Relaxed surfaces of PtAg5 (P-62m)

Miller indices refer to the conventional cell with roughly a = 5.0 Å, c = 4.8 Å. A slab's termination, or an adsorbate's site, needn't be the most stable one. Unless it was free, the lattice is the bulk crystal's, which may come from another functional.

A (0001) slab (10 Ag and 2 Pt atoms), relaxed in r2SCAN with the first 6 atoms held:
12
Lattice="4.9739 0 0 -2.487 4.3075 0 0 0 21.489" pbc="T T F"
Ag 3.333 0 5.963
Ag 0.821 1.421 5.963
Ag -1.666 2.886 5.963
Pt 0 0 8.313
Ag 2.487 1.436 8.313
Ag 0 2.872 8.313
Ag 3.334 0 10.665
Ag 0.82 1.42 10.665
Ag -1.667 2.887 10.665
Pt 0 0 12.922
Ag 2.487 1.436 13.065
Ag 0 2.872 13.065

A (0001) slab with H added as an adsorbate (30 Ag, 1 H and 6 Pt atoms), relaxed in r2SCAN with the first 18 atoms held:
37
Lattice="0 8.6151 0 -7.4609 4.3075 0 0 0 21.489" pbc="T T F"
Ag -1.666 2.886 5.963
Ag -4.128 4.308 5.963
Ag -6.64 5.729 5.963
Ag -1.666 5.729 5.963
Ag -4.153 7.194 5.963
Ag -6.615 8.615 5.963
Ag -1.641 8.615 5.963
Ag -4.153 10.036 5.963
Ag -6.64 11.501 5.963
Pt 0 0 8.313
Ag -2.487 1.436 8.313
Ag -4.974 2.872 8.313
Ag 0 2.872 8.313
Pt -2.487 4.308 8.313
Ag -4.974 5.743 8.313
Ag 0 5.743 8.313
Ag -2.487 7.179 8.313
Pt -4.974 8.615 8.313
Ag -4.155 7.197 10.647
Ag -6.611 8.615 10.647
Ag -4.156 10.032 10.648
Ag -1.666 2.886 10.663
Ag -4.128 4.308 10.663
Ag -6.639 5.73 10.659
Ag -1.667 5.728 10.663
Ag -1.644 8.615 10.659
Ag -6.639 11.498 10.659
Pt -2.488 4.306 12.923
Pt -0.001 8.614 12.917
Pt -4.976 8.611 12.959
Ag -2.482 1.439 13.072
Ag -4.974 2.877 13.072
Ag -0.007 2.867 13.075
Ag -4.974 5.735 13.075
Ag -0.007 5.745 13.072
Ag -2.482 7.174 13.072
H -4.998 8.573 14.514

A (0001) slab with H added as an adsorbate (30 Ag, 1 H and 6 Pt atoms), relaxed in r2SCAN with the first 18 atoms held:
37
Lattice="0 8.6151 0 -7.4609 4.3075 0 0 0 21.489" pbc="T T F"
Ag -2.487 1.436 5.918
Ag -4.974 2.872 5.918
Ag 0 2.872 5.918
Ag -4.974 5.743 5.918
Ag 0 5.743 5.918
Ag -2.487 7.179 5.918
Pt 0 0 6.048
Pt -2.487 4.308 6.048
Pt -4.974 8.615 6.048
Ag -1.673 2.898 8.313
Ag -4.114 4.308 8.313
Ag -6.647 5.717 8.313
Ag -1.673 5.717 8.313
Ag -4.16 7.206 8.313
Ag -6.601 8.615 8.313
Ag -1.627 8.615 8.313
Ag -4.16 10.024 8.313
Ag -6.647 11.513 8.313
Ag -2.487 1.436 10.619
Ag -4.974 5.743 10.626
Ag 0 5.743 10.634
Ag -0.012 2.866 10.656
Pt -2.48 4.305 10.686
Ag -2.486 7.192 10.656
Pt -4.975 8.623 10.686
Pt -0.006 8.61 10.686
Ag -4.963 11.479 10.656
Ag -1.689 2.896 13.047
Ag -4.139 4.324 12.989
Ag -6.621 5.73 12.989
Ag -1.66 5.737 12.984
Ag -4.162 7.176 12.989
Ag -6.625 8.616 12.984
Ag -1.621 8.63 13.047
Ag -4.151 10.012 13.047
Ag -6.636 11.492 12.984
H -2.487 1.436 14.014

A (0001) slab with S added as an adsorbate (30 Ag, 6 Pt and 1 S atoms), relaxed in r2SCAN with the first 18 atoms held:
37
Lattice="0 8.6151 0 -7.4609 4.3075 0 0 0 21.489" pbc="T T F"
Ag -1.666 2.886 5.963
Ag -4.128 4.308 5.963
Ag -6.64 5.729 5.963
Ag -1.666 5.729 5.963
Ag -4.153 7.194 5.963
Ag -6.615 8.615 5.963
Ag -1.641 8.615 5.963
Ag -4.153 10.036 5.963
Ag -6.64 11.501 5.963
Pt 0 0 8.313
Ag -2.487 1.436 8.313
Ag -4.974 2.872 8.313
Ag 0 2.872 8.313
Pt -2.487 4.308 8.313
Ag -4.974 5.743 8.313
Ag 0 5.743 8.313
Ag -2.487 7.179 8.313
Pt -4.974 8.615 8.313
Ag -4.132 4.303 10.645
Ag -1.66 5.73 10.645
Ag -6.631 11.485 10.633
Ag -1.659 2.874 10.674
Ag -6.652 5.714 10.682
Ag -4.148 7.184 10.651
Ag -6.614 8.588 10.655
Ag -1.623 8.618 10.682
Ag -4.13 10.022 10.655
Pt -2.504 4.338 12.892
Pt -4.976 8.618 12.894
Ag -7.456 10.025 13.021
Ag -4.953 11.47 13.021
Pt -7.385 12.792 12.983
Ag -4.958 5.757 13.066
Ag -2.507 7.172 13.066
Ag -7.43 7.266 13.125
Ag -2.577 10.067 13.125
S -0.653 1.132 14.651

A (0001) slab with S added as an adsorbate (30 Ag, 6 Pt and 1 S atoms), relaxed in r2SCAN with the first 18 atoms held:
37
Lattice="0 8.6151 0 -7.4609 4.3075 0 0 0 21.489" pbc="T T F"
Ag -1.666 2.886 5.963
Ag -4.128 4.308 5.963
Ag -6.64 5.729 5.963
Ag -1.666 5.729 5.963
Ag -4.153 7.194 5.963
Ag -6.615 8.615 5.963
Ag -1.641 8.615 5.963
Ag -4.153 10.036 5.963
Ag -6.64 11.501 5.963
Pt 0 0 8.313
Ag -2.487 1.436 8.313
Ag -4.974 2.872 8.313
Ag 0 2.872 8.313
Pt -2.487 4.308 8.313
Ag -4.974 5.743 8.313
Ag 0 5.743 8.313
Ag -2.487 7.179 8.313
Pt -4.974 8.615 8.313
Ag -4.126 4.308 10.648
Ag -4.142 7.195 10.644
Ag -1.649 8.615 10.643
Ag -4.142 10.035 10.644
Ag -1.642 2.894 10.661
Ag -6.643 5.739 10.657
Ag -1.642 5.722 10.661
Ag -6.587 8.615 10.686
Ag -6.643 11.491 10.657
Pt -2.541 4.308 12.907
Pt -0.011 8.615 12.882
Ag -2.465 1.451 13.025
Ag -2.465 7.164 13.025
Pt -4.826 8.615 12.98
Ag -0.068 2.819 13.144
Ag -4.988 2.889 13.064
Ag -4.988 5.727 13.064
Ag -0.068 5.796 13.144
S -6.246 8.615 14.677

A (0001) slab with S added as an adsorbate (30 Ag, 6 Pt and 1 S atoms), relaxed in r2SCAN with the first 18 atoms held:
37
Lattice="0 8.6151 0 -7.4609 4.3075 0 0 0 21.489" pbc="T T F"
Ag -2.487 1.436 5.918
Ag -4.974 2.872 5.918
Ag 0 2.872 5.918
Ag -4.974 5.743 5.918
Ag 0 5.743 5.918
Ag -2.487 7.179 5.918
Pt 0 0 6.048
Pt -2.487 4.308 6.048
Pt -4.974 8.615 6.048
Ag -1.673 2.898 8.313
Ag -4.114 4.308 8.313
Ag -6.647 5.717 8.313
Ag -1.673 5.717 8.313
Ag -4.16 7.206 8.313
Ag -6.601 8.615 8.313
Ag -1.627 8.615 8.313
Ag -4.16 10.024 8.313
Ag -6.647 11.513 8.313
Ag -2.487 1.436 10.645
Ag -4.961 2.87 10.643
Ag -0.008 2.861 10.643
Ag -4.974 5.743 10.626
Ag 0 5.743 10.632
Ag -2.492 7.191 10.643
Pt -2.467 4.305 10.69
Pt -4.981 8.633 10.69
Pt -0.012 8.599 10.69
Ag -1.681 2.953 13.034
Ag -4.141 4.336 12.988
Ag -6.609 5.726 12.988
Ag -1.659 5.752 12.972
Ag -4.171 7.168 12.988
Ag -6.639 8.61 12.972
Ag -1.576 8.594 13.034
Ag -4.204 9.991 13.034
Ag -6.624 11.484 12.972
S -2.487 1.436 14.768

A (0001) slab with S added as an adsorbate (30 Ag, 6 Pt and 1 S atoms), relaxed in r2SCAN with the first 18 atoms held:
37
Lattice="0 8.6151 0 -7.4609 4.3075 0 0 0 21.489" pbc="T T F"
Ag -1.666 2.886 5.963
Ag -4.128 4.308 5.963
Ag -6.64 5.729 5.963
Ag -1.666 5.729 5.963
Ag -4.153 7.194 5.963
Ag -6.615 8.615 5.963
Ag -1.641 8.615 5.963
Ag -4.153 10.036 5.963
Ag -6.64 11.501 5.963
Pt 0 0 8.313
Ag -2.487 1.436 8.313
Ag -4.974 2.872 8.313
Ag 0 2.872 8.313
Pt -2.487 4.308 8.313
Ag -4.974 5.743 8.313
Ag 0 5.743 8.313
Ag -2.487 7.179 8.313
Pt -4.974 8.615 8.313
Ag -6.641 5.727 10.642
Ag -1.639 8.615 10.642
Ag -6.641 11.503 10.642
Ag -1.664 2.882 10.663
Ag -4.133 4.308 10.663
Ag -1.664 5.733 10.663
Ag -4.152 7.192 10.668
Ag -6.617 8.615 10.668
Ag -4.152 10.038 10.668
Pt 0 0 12.92
Pt -2.487 4.308 12.904
Pt -4.974 8.615 12.923
Ag -4.959 5.754 13.089
Ag -7.459 7.197 13.089
Ag -2.503 7.172 13.089
Ag -7.459 10.033 13.089
Ag -2.503 10.058 13.089
Ag -4.959 11.476 13.089
S 0 0 15.067

A (0001) slab (10 Ag and 2 Pt atoms), relaxed in RPBE with the first 6 atoms held:
12
Lattice="5.0892 0 0 -2.5446 4.4073 0 0 0 21.6455" pbc="T T F"
Ag 2.545 1.469 5.908
Ag 0 2.938 5.908
Pt 0 0 6.063
Ag 3.431 0 8.365
Ag 0.829 1.436 8.365
Ag -1.716 2.972 8.365
Pt 0 0 10.782
Ag 2.545 1.469 10.755
Ag 0 2.938 10.755
Ag 3.412 0 13.164
Ag 0.838 1.452 13.164
Ag -1.706 2.955 13.164

A (0001) slab with H added as an adsorbate (10 Ag, 1 H and 2 Pt atoms), relaxed in RPBE with the first 6 atoms held:
13
Lattice="5.0892 0 0 -2.5446 4.4073 0 0 0 21.6455" pbc="T T F"
Ag 3.416 0 5.961
Ag 0.836 1.449 5.961
Ag -1.708 2.959 5.961
Pt 0 0 8.365
Ag 2.545 1.469 8.365
Ag 0 2.938 8.365
Ag 3.412 0.002 10.762
Ag 0.837 1.451 10.765
Ag -1.704 2.956 10.762
Pt 2.54 4.4 13.114
Ag 2.542 1.465 13.252
Ag -0.002 2.934 13.252
H 2.498 4.326 14.679

A (0001) slab with H added as an adsorbate (10 Ag, 1 H and 2 Pt atoms), relaxed in RPBE with the first 6 atoms held:
13
Lattice="5.0892 0 0 -2.5446 4.4073 0 0 0 21.6455" pbc="T T F"
Ag 2.545 1.469 5.908
Ag 0 2.938 5.908
Pt 0 0 6.063
Ag 3.431 0 8.365
Ag 0.829 1.436 8.365
Ag -1.716 2.972 8.365
Ag 2.545 1.469 10.705
Pt 0 0 10.802
Ag 0 2.938 10.805
Ag 3.411 0.04 13.203
Ag 0.874 1.434 13.203
Ag 3.349 2.934 13.203
H 2.545 1.469 14.185
